Relaxed surfaces of AlAs (P42/mnm)

Miller indices refer to the conventional cell with roughly a = 7.0 Å, c = 4.0 Å. A slab's termination, or an adsorbate's site, needn't be the most stable one. Unless it was free, the lattice is the bulk crystal's, which may come from another functional.

A (100) slab (8 Al and 8 As atoms), relaxed in r2SCAN:
16
Lattice="4.0353 0 0 0 6.8926 0 0 0 25.3318" pbc="T T F"
As 2.018 1.388 6.937
Al 2.018 6.039 7.641
As 0 4.717 7.882
Al 0 2.161 8.078
Al 0 4.643 10.386
As 0 2.198 10.577
As 2.018 5.659 11.317
Al 2.018 1.235 11.531
Al 2.018 5.658 13.8
As 2.018 1.233 14.014
As 0 4.695 14.755
Al 0 2.25 14.946
Al 0 4.732 17.254
As 0 2.176 17.45
Al 2.018 0.854 17.691
As 2.018 5.505 18.395

A (301) slab (24 Al and 24 As atoms), relaxed in r2SCAN:
48
Lattice="6.8926 0 0 0 13.9305 0 0 0 24.1442" pbc="T T F"
As 2.131 5.819 6.813
As 1.316 12.785 6.813
As 4.676 1.282 7.006
As 5.663 8.247 7.006
Al 4.379 6.3 7.507
Al 5.96 13.265 7.507
Al 2.424 0.775 7.692
Al 1.022 7.74 7.692
As 1.251 2.483 8.944
As 2.195 9.449 8.944
Al 5.647 2.358 8.974
Al 2.255 4.723 9.02
Al 4.692 9.323 8.974
Al 1.191 11.688 9.02
As 4.737 4.633 9.255
As 5.602 11.598 9.255
As 1.281 6.003 10.894
As 2.165 12.968 10.894
Al 1.165 1.276 11.115
Al 5.703 5.924 11.093
Al 2.281 8.242 11.115
Al 4.636 12.89 11.093
As 5.589 1.205 11.188
As 4.749 8.171 11.188
As 2.143 2.542 12.956
Al 4.611 2.471 13.029
Al 5.728 9.437 13.029
As 1.303 9.507 12.956
Al 1.19 4.789 13.051
Al 2.257 11.754 13.051
As 5.611 4.71 13.251
As 4.728 11.675 13.251
As 2.155 6.08 14.889
As 1.291 13.045 14.889
Al 4.638 5.99 15.125
Al 5.701 12.955 15.125
As 4.697 1.264 15.2
Al 2.201 1.39 15.17
As 5.641 8.229 15.2
Al 1.245 8.355 15.17
Al 5.87 2.973 16.452
Al 4.469 9.938 16.452
Al 2.513 4.413 16.637
Al 0.933 11.378 16.637
As 1.229 2.466 17.139
As 2.217 9.431 17.139
As 4.762 4.893 17.331
As 5.577 11.859 17.331

A (110) slab (12 Al and 12 As atoms), relaxed in r2SCAN:
24
Lattice="4.0353 0 0 0 9.7476 0 0 0 28.5414" pbc="T T F"
As 2.018 6.9 7.059
Al 0 8.093 7.788
As 0 0.517 8.69
Al 2.018 5.564 8.985
Al 2.018 0.196 10.03
As 0 4.793 10.049
As 2.018 7.975 11.656
Al 0 6.606 11.835
As 2.018 1.872 11.918
Al 0 3.222 12.007
Al 2.018 9.69 13.446
As 0 5.006 13.718
As 0 9.615 14.824
Al 2.018 4.932 15.095
Al 0 1.652 16.534
As 2.018 3.001 16.623
Al 0 8.015 16.706
As 2.018 6.647 16.885
As 0 0.081 18.492
Al 2.018 4.678 18.511
Al 2.018 9.058 19.556
As 0 4.357 19.851
Al 0 6.529 20.754
As 2.018 7.722 21.483

A (201) slab (16 Al and 16 As atoms), relaxed in r2SCAN:
32
Lattice="6.8926 0 0 0 10.6133 0 0 0 23.7401" pbc="T T F"
As 1.325 8.385 6.804
As 4.674 0.145 7.45
Al 5.985 8.774 7.582
Al 2.422 10.115 8.021
As 2.058 4.598 8.054
Al 1.303 6.816 8.732
Al 4.28 4.876 8.765
As 5.684 6.812 9.005
As 1.246 0.972 9.542
Al 5.64 0.834 9.588
Al 2.224 3.169 10.063
As 4.719 3.021 10.261
As 2.186 7.828 10.821
Al 4.657 7.737 11.051
Al 1.179 9.991 11.444
As 5.607 9.924 11.57
As 1.286 4.011 12.17
Al 5.713 3.944 12.296
Al 2.235 6.198 12.69
As 4.707 6.106 12.92
As 2.174 0.301 13.479
Al 4.669 0.153 13.677
As 5.647 2.349 14.198
Al 1.252 2.488 14.153
As 1.208 7.123 14.735
Al 5.589 7.119 15.009
Al 2.612 9.059 14.975
Al 4.471 3.819 15.719
As 4.835 9.337 15.686
Al 0.907 5.161 16.158
As 2.219 3.177 16.29
As 5.568 5.55 16.936
